Relaxed structures from a DFT study of interstitial O next to interstitial O in SiO2 (P3221)

They can include metastable forms and reference structures, such as a clean host or a free molecule. Learned potentials proposed many of the starting structures, and made any amorphous part.

A periodic cell (O98Si48, net moment 2 μB), relaxed in HSE06:
146
Lattice="-12.4556 4.3147 0 -2.4911 -12.9442 0 7.4733 4.3147 10.9336" pbc="T T T"
Si -13.594 -6.397 0.032
Si -1.194 -2.108 0.011
Si -11.066 -2.044 0.011
Si -8.765 2.077 0.185
O -4.631 -10.41 0.639
O -2.177 -6.174 0.589
O -4.769 -1.918 0.644
O -9.595 -1.811 0.638
O -12.163 -6.072 0.692
O -7.173 -6.12 0.672
O -12.24 2.458 0.74
O -7.214 -2.877 0.919
O -7.325 2.309 0.855
O -4.694 2.109 1.028
O -9.674 -6.817 1.076
O -4.67 -6.786 1.121
O -2.273 -2.55 1.118
O -2.175 -11.135 1.193
O -12.131 -2.437 1.167
O -9.837 1.647 1.319
Si -8.463 -2.247 1.716
Si -3.629 -10.855 1.823
Si -11.07 -6.478 1.807
Si -6.105 -6.539 1.805
Si -1.154 -6.541 1.781
Si -3.699 -2.26 1.8
Si -6.065 2.187 1.844
Si -11.249 2.11 1.958
O -6.55 -7.893 2.55
O -1.618 -7.89 2.534
O -7.883 -0.974 2.524
O -1.664 0.745 2.538
O -11.56 -7.779 2.608
O -4.136 -3.586 2.594
O -9.061 -3.358 2.709
O -6.112 0.842 2.714
O -10.886 -5.251 2.832
O -1.162 -5.32 2.832
O -3.587 -1.02 2.826
O -6.081 3.445 2.848
O -3.526 -9.67 2.913
O -6.019 -5.374 2.91
O 0.582 -3.348 2.902
O -10.414 -1.002 2.938
O 1.435 -0.896 2.853
Si -2.579 -8.584 3.633
Si -7.575 -8.51 3.629
Si -2.661 0.048 3.598
Si -7.222 0.066 3.564
Si -10.04 4.411 3.645
Si -5.098 -4.298 3.667
Si -10.056 -4.169 3.681
Si -0.407 -4.276 3.789
O -9.895 -0.687 3.957
O -8.237 1.175 4.177
O -3.514 -7.48 4.338
O -8.461 -7.357 4.314
O -3.586 1.165 4.291
O -11.112 -3.19 4.411
O -6.062 -3.217 4.359
O 1.474 1.138 4.424
O -1.454 -3.27 4.472
O -9.112 3.605 4.686
O -1.676 -9.292 4.766
O -4.209 -5.004 4.81
O -9.146 -4.878 4.803
O -6.545 -0.694 4.806
O -1.807 -0.684 4.753
O -4.251 3.656 4.77
O 0.325 -5.107 4.979
Si -8.623 2.223 5.346
Si -3.75 2.281 5.44
Si -3.725 -6.377 5.493
Si -8.652 -6.252 5.471
Si -6.244 -2.11 5.509
Si -1.354 -2.032 5.505
Si 1.269 2.301 5.514
Si 1.047 -6.433 5.584
O 0.155 -1.818 6.034
O -7.26 -6.007 6.238
O -2.338 2.539 6.169
O -2.356 -6.096 6.286
O 2.635 -2.677 6.268
O -7.331 2.519 6.259
O 2.663 2.578 6.267
O 2.423 -6.086 6.355
O -7.488 -2.527 6.431
O -4.906 -1.981 6.386
O -4.821 -6.903 6.549
O -4.822 1.767 6.529
O -7.259 6.185 6.529
O 0.152 1.832 6.581
O 0.045 -7.081 6.661
O -2.32 -2.395 6.736
Si 1.28 -2.329 7.077
Si -6.202 -6.584 7.308
Si -8.822 -2.284 7.289
Si -6.212 2.015 7.303
Si -1.287 2.026 7.279
Si 3.794 2.055 7.287
Si -1.321 -6.644 7.392
Si -3.753 -2.312 7.457
O 0.735 -3.654 7.804
O -1.785 0.626 7.912
O 3.408 0.609 7.875
O 3.247 -7.997 7.987
O -6.678 0.629 7.979
O -4.236 4.989 7.965
O -1.901 -7.951 8.111
O -4.057 -3.712 8.2
O 1.551 -1.2 8.199
O 3.911 -5.49 8.421
O -5.99 -5.478 8.461
O -1.036 -5.488 8.477
O -3.676 -1.124 8.543
O -6.018 3.13 8.452
O -1.193 3.113 8.467
O 3.915 3.126 8.488
Si -0.053 -4.337 9.028
Si 2.452 -0.102 8.955
Si 2.363 -8.686 9.144
Si -7.592 -0.077 9.105
Si -2.634 -0.038 9.118
Si -5.095 4.267 9.123
Si -5.064 -4.422 9.246
Si -0.263 4.195 9.213
O 1.51 1.019 9.622
O -0.958 -3.265 9.819
O 3.915 -3.303 9.812
O -6.041 5.35 9.847
O 1.452 -7.575 9.872
O -6.004 -3.299 9.913
O -3.512 1.077 9.871
O 1.054 -4.969 10.014
O -1.204 5.219 10.019
O 3.349 -0.773 10.113
O -1.604 -0.734 10.148
O -6.639 -0.763 10.206
O 0.751 3.464 10.228
O -4.095 3.616 10.212
O 5.833 3.578 10.229
O -4.229 -5.179 10.398
Si 1.321 2.078 10.818
Si 1.416 -6.293 10.852
Si -1.118 -2.076 10.894
Si 3.84 -2.101 10.878

A periodic cell (O98Si48, charge -1, net moment 1 μB), relaxed in HSE06:
146
Lattice="-12.4556 4.3147 0 -2.4911 -12.9442 0 7.4733 4.3147 10.9336" pbc="T T T"
Si -6.176 -10.709 0.006
Si -8.615 -6.325 0.024
Si -1.206 -2.089 0.048
Si -6.165 -2.105 0.099
O -12.23 -6.197 0.611
O -2.214 -6.23 0.558
O -4.735 -10.429 0.668
O -9.708 -1.782 0.666
O -12.205 2.474 0.672
O -7.222 2.526 0.735
O -7.213 -6.067 0.773
O -4.767 -1.866 0.861
O -2.263 -11.24 1.033
O -12.179 -2.606 1.037
O -9.711 -6.796 1.107
O -4.724 -6.843 1.111
O -9.714 1.796 1.084
O -7.26 -2.589 1.178
O -2.248 -2.473 1.209
O -4.732 1.791 1.154
Si -1.139 -6.55 1.716
Si -3.657 -10.898 1.767
Si -11.166 -6.589 1.759
Si -8.694 -2.255 1.828
Si -11.142 2.019 1.814
Si -6.125 -6.563 1.856
Si -6.159 2.069 1.852
Si -3.651 -2.263 1.955
O -11.581 -7.962 2.487
O -1.609 -7.86 2.525
O -9.234 -3.594 2.536
O -11.581 0.685 2.544
O -1.698 0.727 2.514
O -6.619 -7.926 2.56
O -1.003 -5.247 2.61
O -6.647 0.721 2.586
O -4.046 -3.636 2.699
O -3.456 -9.712 2.832
O -11.117 -5.405 2.848
O -8.541 -1.078 2.914
O 1.447 -1.073 2.872
O -6.021 3.246 2.948
O -5.951 -5.422 2.978
O -3.526 -1.081 3.048
Si -2.57 -8.594 3.58
Si -10.207 -4.313 3.603
Si -10.062 4.314 3.59
Si -7.578 -8.603 3.666
Si -0.17 -4.311 3.662
Si -7.615 0.002 3.66
Si -2.588 0.067 3.684
Si -5.033 -4.349 3.757
O -0.886 -2.924 4.175
O -3.569 -7.534 4.251
O -11.169 -3.253 4.313
O 1.491 1.149 4.266
O -8.506 -7.483 4.353
O -5.997 -3.236 4.408
O -8.55 1.093 4.381
O -3.541 1.168 4.372
O 0.981 -5.014 4.605
O -1.669 -9.295 4.713
O -9.304 -5.027 4.73
O -9.166 3.617 4.738
O -6.706 -0.729 4.773
O -1.607 -0.524 4.813
O -4.197 3.645 4.81
O -1.407 -5.219 4.919
O -4.188 -5.078 4.92
Si 1.237 -6.38 5.413
Si -1.149 -1.954 5.417
Si 1.291 2.277 5.399
Si -3.852 -6.558 5.503
Si -8.789 -6.354 5.467
Si -6.206 -2.072 5.503
Si -8.696 2.266 5.475
Si -3.704 2.29 5.519
O -1.167 -4.843 6.133
O -9.773 -1.91 6.124
O -7.273 2.535 6.183
O 2.658 2.557 6.194
O -5.174 -7.091 6.252
O -7.482 -5.959 6.305
O -4.828 -1.739 6.259
O 0.206 -1.743 6.259
O -2.309 2.566 6.266
O -2.318 -2.441 6.418
O 0.187 1.76 6.444
O 0.162 -6.821 6.531
O -7.375 6.023 6.52
O -2.726 -6.648 6.621
O -7.286 -2.579 6.583
O 2.698 -2.484 6.607
O -4.793 1.796 6.604
Si -6.334 -6.604 7.232
Si -1.251 -6.486 7.301
Si -8.725 -2.331 7.26
Si 1.275 -2.269 7.333
Si -3.659 -2.219 7.259
Si -6.225 2.033 7.301
Si 3.709 2.031 7.291
Si -1.141 2.102 7.279
O 3.266 -7.996 8.001
O 0.831 -3.657 8.013
O -4.077 -3.594 7.985
O -6.726 0.648 7.953
O -1.567 0.74 8.025
O 3.202 0.665 7.973
O -4.374 5.037 8.006
O -1.35 -7.887 8.215
O -5.868 -5.49 8.294
O -0.857 3.273 8.339
O 3.851 -5.468 8.357
O -3.44 -1.084 8.383
O 3.911 3.142 8.439
O -1.116 -5.398 8.519
O 1.392 -1.149 8.493
O -6.114 3.142 8.465
Si -5.018 -4.356 9.048
Si 2.346 -8.682 9.131
Si -0.119 -4.319 9.141
Si -7.653 -0.069 9.064
Si -2.527 0.028 9.099
Si 2.349 -0.035 9.145
Si 0.059 4.344 9.142
Si -5.204 4.281 9.153
O -6.034 -3.3 9.728
O -3.497 1.133 9.747
O 3.851 -3.302 9.783
O -0.986 -3.156 9.844
O -0.969 5.395 9.823
O 1.425 -7.579 9.854
O 1.461 1.063 9.909
O -6.157 5.329 9.913
O -6.693 -0.784 10.148
O -4.108 -5.023 10.196
O 0.821 -5.024 10.25
O 3.343 -0.74 10.197
O -4.177 3.619 10.206
O 5.794 3.572 10.231
O -1.622 -0.644 10.253
O 0.841 3.575 10.337
Si -6.183 -2.146 10.845
Si 3.795 -2.123 10.884
Si -3.652 2.258 10.89
Si -1.15 6.556 10.921

A periodic cell (O98Si48, charge -2), relaxed in HSE06:
146
Lattice="-12.4556 4.3147 0 -2.4911 -12.9442 0 7.4733 4.3147 10.9336" pbc="T T T"
Si -8.616 -6.297 0.007
Si -1.214 -2.086 0.04
Si -8.684 2.197 0.007
Si -6.179 -2.064 0.058
O -2.234 -6.234 0.517
O -12.252 -6.2 0.594
O -4.767 -10.435 0.697
O -9.747 -1.733 0.711
O -12.234 2.45 0.708
O -7.233 -6.032 0.79
O -4.793 -1.833 0.847
O -7.29 2.495 0.772
O -12.21 -2.653 0.948
O -2.286 -11.222 1.035
O -9.728 -6.787 1.065
O -4.748 -6.83 1.087
O -7.288 -2.556 1.121
O -9.772 1.719 1.094
O -4.772 1.792 1.121
O -2.291 -2.504 1.155
Si -11.176 -6.587 1.734
Si -1.15 -6.578 1.668
Si -3.677 -10.905 1.782
Si -8.7 -2.242 1.825
Si -6.184 2.057 1.849
Si -6.138 -6.555 1.853
Si -3.674 -2.267 1.924
Si -11.19 1.954 1.866
O -1.632 -7.915 2.434
O -11.578 -7.963 2.463
O -6.632 -7.929 2.536
O -0.975 -5.289 2.547
O -9.22 -3.603 2.507
O -1.688 0.703 2.522
O -4.09 -3.642 2.646
O 0.798 -3.645 2.633
O -6.623 0.705 2.609
O -11.116 -5.401 2.819
O -3.484 -9.73 2.858
O -8.505 -1.099 2.939
O 1.455 -1.084 2.866
O -6.032 3.244 2.935
O -5.957 -5.436 2.996
O -3.524 -1.098 3.027
Si -2.573 -8.586 3.548
Si -10.211 -4.301 3.577
Si -10.055 4.307 3.569
Si -7.578 -8.612 3.65
Si -5.032 -4.347 3.748
Si -7.593 -0.011 3.684
Si -2.575 0.027 3.688
Si -0.259 -4.447 3.786
O -3.563 -7.503 4.186
O -0.988 -3.01 4.209
O 1.516 1.157 4.246
O -11.166 -3.233 4.266
O -8.495 -7.493 4.351
O -5.997 -3.227 4.394
O -8.525 1.091 4.391
O -3.524 1.136 4.375
O 1.068 -4.982 4.644
O -1.653 -9.282 4.671
O -9.306 -5.033 4.696
O -9.143 3.62 4.714
O -1.331 -5.398 4.823
O -6.684 -0.728 4.808
O -1.611 -0.582 4.812
O -4.19 3.619 4.777
O -4.168 -5.042 4.906
Si 1.249 -6.38 5.412
Si -8.785 -6.348 5.448
Si -1.152 -2.018 5.432
Si 1.307 2.297 5.367
Si -3.8 -6.53 5.46
Si -6.175 -2.083 5.514
Si -8.672 2.278 5.467
Si -3.689 2.275 5.503
O -9.708 -1.979 6.062
O -5.17 -7.053 6.169
O -1.168 -4.929 6.176
O 0.25 -1.786 6.197
O -7.241 2.557 6.161
O -2.299 2.57 6.25
O 2.666 2.577 6.176
O -7.485 -5.948 6.292
O -4.781 -1.77 6.251
O 0.197 1.771 6.4
O -2.262 -2.399 6.538
O -7.374 6.034 6.501
O 0.257 -6.895 6.565
O -2.727 -6.727 6.601
O -7.232 -2.593 6.615
O 2.746 -2.451 6.624
O -4.777 1.79 6.594
Si -6.302 -6.588 7.183
Si -1.205 -6.365 7.181
Si -8.699 -2.345 7.238
Si 1.296 -2.263 7.31
Si -3.638 -2.2 7.306
Si -6.205 2.05 7.289
Si -1.114 2.126 7.255
Si 3.715 2.055 7.275
O 3.305 -7.993 8.018
O 0.891 -3.634 8.034
O -6.724 0.679 7.956
O 3.209 0.688 7.956
O -1.528 0.757 8.003
O -4.326 5.052 7.977
O -4.061 -3.548 8.073
O -1.328 -7.791 8.199
O -5.842 -5.47 8.245
O 3.85 -5.45 8.308
O -0.817 3.307 8.293
O 1.37 -1.104 8.441
O -3.471 -1.015 8.394
O -6.081 3.172 8.438
O 3.93 3.156 8.428
O -1.098 -5.364 8.514
Si -7.666 -0.061 9.04
Si 2.356 -8.665 9.13
Si -5.03 -4.358 9.068
Si -0.103 -4.299 9.124
Si 2.337 -0.014 9.113
Si -2.507 0.073 9.079
Si -5.178 4.319 9.125
Si 0.09 4.412 9.084
O -6.078 -3.322 9.739
O -3.437 1.222 9.701
O 1.435 -7.557 9.843
O 3.823 -3.311 9.765
O -0.953 -3.113 9.825
O -0.992 5.388 9.814
O 1.463 1.089 9.883
O -6.143 5.377 9.853
O -6.713 -0.794 10.121
O -4.175 -5.053 10.24
O 3.319 -0.745 10.16
O -1.622 -0.611 10.243
O 5.788 3.593 10.249
O -4.183 3.667 10.212
O 0.825 -4.996 10.259
O 0.853 3.613 10.288
Si -6.211 -2.149 10.837
Si 1.277 -6.381 10.93
Si 3.773 -2.123 10.857
Si -3.658 2.296 10.879

A periodic cell (O98Si48, net moment 2 μB), relaxed in DD-r2SCAN (41.7% exact exchange):
146
Lattice="-12.2604 4.2471 0 -2.4521 -12.7414 0 7.3562 4.2471 10.7833" pbc="T T T"
Si -13.395 -6.266 0.019
Si -10.894 -1.962 0.027
Si -8.65 2.064 0.191
O -2.132 -6.084 0.53
O -4.528 -10.241 0.586
O -11.956 -5.958 0.642
O -7.034 -5.999 0.641
O -4.663 -1.887 0.6
O -9.421 -1.767 0.631
O -12.014 2.51 0.655
O -7.21 2.276 0.835
O -7.069 -2.836 0.948
O -4.596 2.114 1.033
O -9.502 -6.714 1.077
O -4.579 -6.708 1.12
O -2.194 -2.456 1.12
O -2.12 -10.973 1.196
O -11.934 -2.389 1.177
O -9.696 1.592 1.316
Si -1.166 -6.483 1.742
Si -8.339 -2.255 1.722
Si -3.582 -10.721 1.787
Si -6.012 -6.465 1.78
Si -10.915 -6.426 1.766
Si -3.633 -2.245 1.771
Si -5.969 2.118 1.82
Si -11.122 2.052 1.898
O -1.641 -7.852 2.42
O -1.688 0.674 2.445
O -11.443 -7.758 2.462
O -6.509 -7.816 2.465
O -4.071 -3.597 2.494
O -8.993 -3.402 2.61
O -7.797 -1.056 2.634
O -6.013 0.726 2.585
O 0.4 -3.357 2.699
O -3.578 -1.062 2.848
O -3.517 -9.588 2.916
O -10.777 -5.28 2.871
O -5.931 -5.349 2.919
O -1.261 -5.332 2.85
O -10.307 -1.008 2.898
O 1.358 -0.981 2.9
O -6.011 3.303 2.892
Si -7.078 0.043 3.541
Si -2.577 -8.472 3.567
Si -7.49 -8.388 3.591
Si -5.014 -4.245 3.609
Si -9.961 -4.145 3.637
Si -2.659 0.04 3.551
Si -9.917 4.315 3.577
Si -0.497 -4.23 3.707
O -9.861 -0.318 3.728
O -8.019 1.212 4.117
O -3.486 -7.338 4.227
O -8.371 -7.221 4.23
O -3.558 1.19 4.198
O -11.008 -3.139 4.311
O -5.951 -3.128 4.251
O 1.432 1.157 4.297
O -1.49 -3.194 4.399
O -8.966 3.595 4.642
O -1.674 -9.11 4.724
O -1.805 -0.635 4.727
O -4.18 3.654 4.747
O -4.136 -4.895 4.776
O -9.041 -4.776 4.783
O -6.385 -0.641 4.801
O 0.3 -4.996 4.886
Si -8.429 2.235 5.28
Si -3.634 -6.27 5.408
Si -8.502 -6.141 5.403
Si -6.081 -2.07 5.438
Si -1.315 -1.981 5.431
Si -3.661 2.277 5.368
Si 1.275 2.281 5.417
Si 1.047 -6.297 5.471
O 0.214 -1.797 5.87
O -2.226 2.498 6.032
O -2.242 -6.028 6.146
O 2.489 -5.96 6.093
O -7.081 -5.923 6.095
O 2.693 2.535 6.102
O 2.666 -2.626 6.205
O -7.144 2.544 6.172
O -4.721 -1.979 6.257
O -7.28 -2.503 6.391
O -4.676 -6.8 6.498
O -4.676 1.76 6.492
O 0.221 1.794 6.521
O -7.077 6.088 6.512
O 0.146 -6.904 6.638
O -2.185 -2.349 6.718
Si 1.285 -2.306 6.951
Si -8.667 -2.246 7.128
Si -6.076 -6.498 7.199
Si -6.077 1.987 7.224
Si -1.228 1.982 7.171
Si 3.749 2.014 7.182
Si -1.26 -6.538 7.301
Si -3.635 -2.295 7.379
O 0.712 -3.629 7.636
O 3.322 0.582 7.74
O 3.119 -7.869 7.786
O -6.584 0.598 7.833
O -1.76 0.602 7.785
O -4.172 4.883 7.83
O -1.84 -7.849 7.984
O -3.97 -3.685 8.093
O 1.489 -1.203 8.097
O 3.803 -5.411 8.285
O -5.912 -5.41 8.358
O -1.057 -5.392 8.398
O -5.918 3.053 8.407
O -1.173 3.053 8.358
O 3.798 3.073 8.383
O -3.622 -1.117 8.462
Si 2.365 -0.086 8.827
Si -0.08 -4.224 8.888
Si 2.266 -8.506 8.979
Si -7.518 -0.062 8.953
Si -2.617 0.003 9.002
Si -5.027 4.23 9.014
Si -5.009 -4.342 9.124
Si -0.27 4.149 9.086
O 1.433 1.052 9.449
O 3.802 -3.194 9.601
O -0.966 -3.111 9.613
O 1.377 -7.373 9.667
O -5.942 -3.19 9.716
O -3.489 1.148 9.689
O -5.971 5.344 9.662
O -1.213 5.2 9.828
O 1.01 -4.796 9.91
O 3.237 -0.711 10.014
O -6.602 -0.706 10.093
O -1.616 -0.631 10.081
O 0.7 3.454 10.149
O -4.048 3.648 10.144
O 5.696 3.609 10.078
O -4.219 -5.051 10.319
Si 1.392 -6.136 10.686
Si -1.101 -1.989 10.744
Si 3.76 -2.048 10.711
Si 1.294 2.067 10.674
Si 6.181 2.252 10.763

A periodic cell (O98Si48, charge -1, net moment 1 μB), relaxed in DD-r2SCAN (41.7% exact exchange):
146
Lattice="-12.2604 4.2471 0 -2.4521 -12.7414 0 7.3562 4.2471 10.7833" pbc="T T T"
Si -6.046 -10.488 0.013
Si -8.45 -6.183 0.023
Si -6.041 -2.054 0.123
Si -1.164 -2.009 0.053
O -2.113 -6.142 0.49
O -4.593 -10.235 0.627
O -11.974 -6.08 0.56
O -9.484 -1.727 0.622
O -11.952 2.471 0.614
O -7.031 -5.96 0.723
O -7.045 2.496 0.695
O -4.628 -1.839 0.833
O -11.914 -2.549 1.047
O -2.161 -11.043 1.06
O -9.496 -6.666 1.132
O -4.582 -6.734 1.135
O -9.507 1.775 1.102
O -7.088 -2.564 1.219
O -2.14 -2.412 1.246
O -4.59 1.782 1.177
Si -3.568 -10.73 1.749
Si -10.964 -6.494 1.732
Si -1.087 -6.468 1.675
Si -5.996 -6.472 1.834
Si -8.534 -2.232 1.809
Si -10.948 1.985 1.78
Si -6.03 2.025 1.832
Si -3.554 -2.24 1.951
O -11.403 -7.87 2.408
O -1.576 -7.79 2.43
O -1.686 0.69 2.434
O -6.525 -7.826 2.498
O -9.116 -3.565 2.465
O -11.441 0.656 2.453
O -6.54 0.674 2.516
O -1.012 -5.2 2.599
O -3.965 -3.614 2.653
O -3.411 -9.589 2.854
O -10.967 -5.353 2.85
O -8.418 -1.089 2.917
O 1.418 -1.082 2.87
O -5.861 -5.363 2.976
O -5.939 3.167 2.951
O -3.476 -1.087 3.061
Si -2.522 -8.445 3.529
Si -9.911 4.262 3.537
Si -7.477 -8.453 3.623
Si -10.078 -4.231 3.556
Si -0.197 -4.225 3.61
Si -7.507 0.017 3.612
Si -2.552 0.086 3.636
Si -4.96 -4.272 3.72
O -0.887 -2.823 4.087
O -3.482 -7.342 4.154
O -11.025 -3.145 4.216
O 1.461 1.188 4.16
O -8.399 -7.314 4.257
O -5.908 -3.128 4.309
O -8.422 1.142 4.277
O -3.49 1.207 4.282
O 0.978 -4.861 4.555
O -1.634 -9.09 4.69
O -9.188 -4.89 4.709
O -9.026 3.625 4.713
O -6.616 -0.659 4.756
O -1.565 -0.447 4.77
O -4.146 3.645 4.789
O -1.385 -5.07 4.866
O -4.148 -4.955 4.916
Si 1.245 -6.228 5.325
Si -1.088 -1.872 5.341
Si 1.316 2.277 5.321
Si -3.755 -6.428 5.439
Si -8.625 -6.211 5.394
Si -6.083 -2.003 5.431
Si -8.524 2.274 5.4
Si -3.615 2.295 5.449
O -9.561 -1.873 5.992
O -1.129 -4.675 6.051
O -4.693 -1.688 6.14
O 0.291 -1.694 6.122
O -7.086 2.517 6.057
O -2.2 2.545 6.14
O 2.706 2.525 6.058
O -5.025 -7.014 6.207
O -7.279 -5.836 6.151
O -2.206 -2.341 6.387
O 0.27 1.748 6.4
O 0.207 -6.661 6.465
O -2.618 -6.534 6.523
O -7.113 -2.534 6.53
O -7.171 5.957 6.502
O 2.735 -2.431 6.56
O -4.649 1.783 6.561
Si -6.209 -6.513 7.126
Si -1.189 -6.423 7.248
Si -8.565 -2.311 7.153
Si -3.573 -2.176 7.17
Si 1.296 -2.236 7.232
Si -6.097 1.994 7.203
Si 3.687 1.996 7.2
Si -1.084 2.052 7.178
O 3.199 -7.907 7.847
O -4.01 -3.559 7.841
O -6.633 0.612 7.802
O 3.152 0.634 7.836
O 0.821 -3.616 7.875
O -1.546 0.684 7.862
O -4.351 4.941 7.85
O -1.296 -7.826 8.107
O -5.775 -5.434 8.217
O 3.775 -5.414 8.271
O -3.413 -1.084 8.329
O -0.843 3.178 8.281
O -1.083 -5.342 8.447
O 1.367 -1.149 8.409
O -6.036 3.065 8.392
O 3.819 3.08 8.37
Si -4.942 -4.275 8.923
Si -7.551 -0.057 8.932
Si 2.288 -8.523 9.008
Si -0.118 -4.225 9.023
Si -2.494 0.047 8.975
Si 2.306 -0.018 9.025
Si -5.15 4.232 9.031
Si 0.057 4.267 9.046
O -5.947 -3.201 9.561
O 3.766 -3.204 9.604
O -3.43 1.193 9.565
O -0.95 5.362 9.649
O 1.396 -7.381 9.677
O -0.986 -3.046 9.666
O 1.429 1.102 9.742
O -6.085 5.303 9.753
O -6.6 -0.722 10.037
O -4.043 -4.892 10.091
O 3.284 -0.678 10.102
O -4.117 3.63 10.098
O 5.682 3.58 10.133
O 0.807 -4.867 10.165
O -1.598 -0.569 10.151
O 0.809 3.563 10.28
Si -6.057 -2.076 10.693
Si 3.763 -2.065 10.73
Si -3.555 2.276 10.734
Si -1.103 6.487 10.773

A periodic cell (O98Si48, charge -2), relaxed in DD-r2SCAN (41.7% exact exchange):
146
Lattice="-12.2604 4.2471 0 -2.4521 -12.7414 0 7.3562 4.2471 10.7833" pbc="T T T"
Si -6.065 -10.483 0.013
Si -8.448 -6.158 0.023
Si -8.519 2.188 0.026
Si -6.054 -2.017 0.088
Si -1.167 -2.014 0.052
O -2.133 -6.154 0.453
O -11.999 -6.097 0.549
O -4.621 -10.245 0.66
O -9.515 -1.685 0.677
O -11.974 2.435 0.659
O -7.111 2.46 0.743
O -7.048 -5.928 0.759
O -4.645 -1.815 0.813
O -11.941 -2.588 0.98
O -2.184 -11.044 1.069
O -9.513 -6.664 1.105
O -4.603 -6.725 1.123
O -9.559 1.688 1.133
O -7.105 -2.533 1.179
O -2.175 -2.445 1.206
O -4.625 1.779 1.16
Si -1.103 -6.499 1.636
Si -10.977 -6.498 1.715
Si -3.589 -10.746 1.769
Si -6.004 -6.47 1.847
Si -8.534 -2.225 1.82
Si -10.994 1.914 1.845
Si -6.053 2.009 1.842
Si -3.577 -2.252 1.922
O -11.399 -7.876 2.399
O -1.6 -7.844 2.352
O -1.682 0.66 2.45
O -6.531 -7.837 2.488
O -9.098 -3.579 2.45
O -1.008 -5.244 2.552
O -4.012 -3.629 2.599
O 0.741 -3.612 2.559
O -6.515 0.653 2.553
O -10.972 -5.348 2.823
O -3.431 -9.615 2.88
O 1.423 -1.1 2.88
O -5.949 3.162 2.95
O -5.861 -5.387 3.012
O -8.38 -1.117 2.957
O -3.483 -1.113 3.045
Si -2.524 -8.447 3.501
Si -10.085 -4.225 3.537
Si -9.902 4.246 3.53
Si -7.471 -8.469 3.62
Si -2.542 0.034 3.646
Si -0.285 -4.37 3.742
Si -4.948 -4.279 3.721
Si -7.478 -0.006 3.651
O -3.481 -7.328 4.094
O -11.021 -3.128 4.177
O -1.008 -2.947 4.158
O 1.487 1.185 4.153
O -8.375 -7.327 4.271
O -5.895 -3.133 4.315
O -8.391 1.124 4.307
O -3.473 1.159 4.301
O -1.617 -9.086 4.65
O 1.038 -4.845 4.616
O -9.203 -4.908 4.686
O -9 3.616 4.698
O -1.323 -5.311 4.803
O -6.579 -0.67 4.797
O -1.568 -0.527 4.771
O -4.137 3.605 4.768
O -4.102 -4.926 4.904
Si 1.254 -6.244 5.341
Si 1.33 2.292 5.298
Si -3.709 -6.416 5.398
Si -8.629 -6.211 5.39
Si -1.096 -1.951 5.372
Si -8.499 2.277 5.407
Si -3.599 2.268 5.447
Si -6.044 -2.024 5.456
O -9.499 -1.941 5.938
O 2.712 2.543 6.05
O -5.055 -6.973 6.093
O -1.159 -4.848 6.134
O 0.332 -1.753 6.066
O -7.055 2.53 6.053
O -2.191 2.541 6.137
O -7.306 -5.812 6.171
O -4.641 -1.733 6.151
O 0.281 1.752 6.366
O 0.304 -6.756 6.512
O -2.654 -6.66 6.529
O -2.144 -2.311 6.524
O -7.18 5.948 6.489
O -7.064 -2.551 6.566
O 2.777 -2.405 6.587
O -4.634 1.765 6.564
Si -6.184 -6.5 7.082
Si -1.162 -6.283 7.123
Si -8.543 -2.331 7.137
Si -3.543 -2.167 7.234
Si 1.313 -2.241 7.217
Si -6.077 2.002 7.205
Si 3.687 2.012 7.194
Si -1.055 2.078 7.169
O -6.631 0.634 7.818
O 3.147 0.649 7.825
O -4.3 4.947 7.829
O 3.232 -7.912 7.866
O 0.875 -3.606 7.902
O -3.981 -3.523 7.948
O -1.502 0.707 7.865
O -1.265 -7.711 8.107
O -5.733 -5.43 8.176
O 3.77 -5.404 8.229
O -0.795 3.222 8.239
O -3.434 -1.017 8.348
O 1.338 -1.115 8.366
O -5.999 3.086 8.379
O 3.84 3.082 8.371
O -1.082 -5.303 8.455
Si -7.567 -0.059 8.919
Si 2.299 -8.515 9.014
Si -4.949 -4.288 8.958
Si -0.108 -4.21 9.017
Si 2.286 -0.005 9.001
Si -2.471 0.09 8.971
Si -5.118 4.262 9.012
Si 0.096 4.343 8.994
O -3.375 1.271 9.537
O -5.991 -3.234 9.576
O 3.736 -3.221 9.596
O 1.411 -7.373 9.682
O -0.948 -3.003 9.661
O 1.42 1.118 9.723
O -6.067 5.339 9.705
O -0.978 5.352 9.655
O -6.626 -0.743 10.022
O 3.257 -0.689 10.071
O -4.117 3.671 10.113
O -4.116 -4.928 10.16
O 0.806 -4.851 10.179
O -1.597 -0.538 10.16
O 0.822 3.599 10.237
O 5.686 3.59 10.151
Si -6.088 -2.092 10.692
Si 3.739 -2.071 10.711
Si -3.557 2.309 10.736
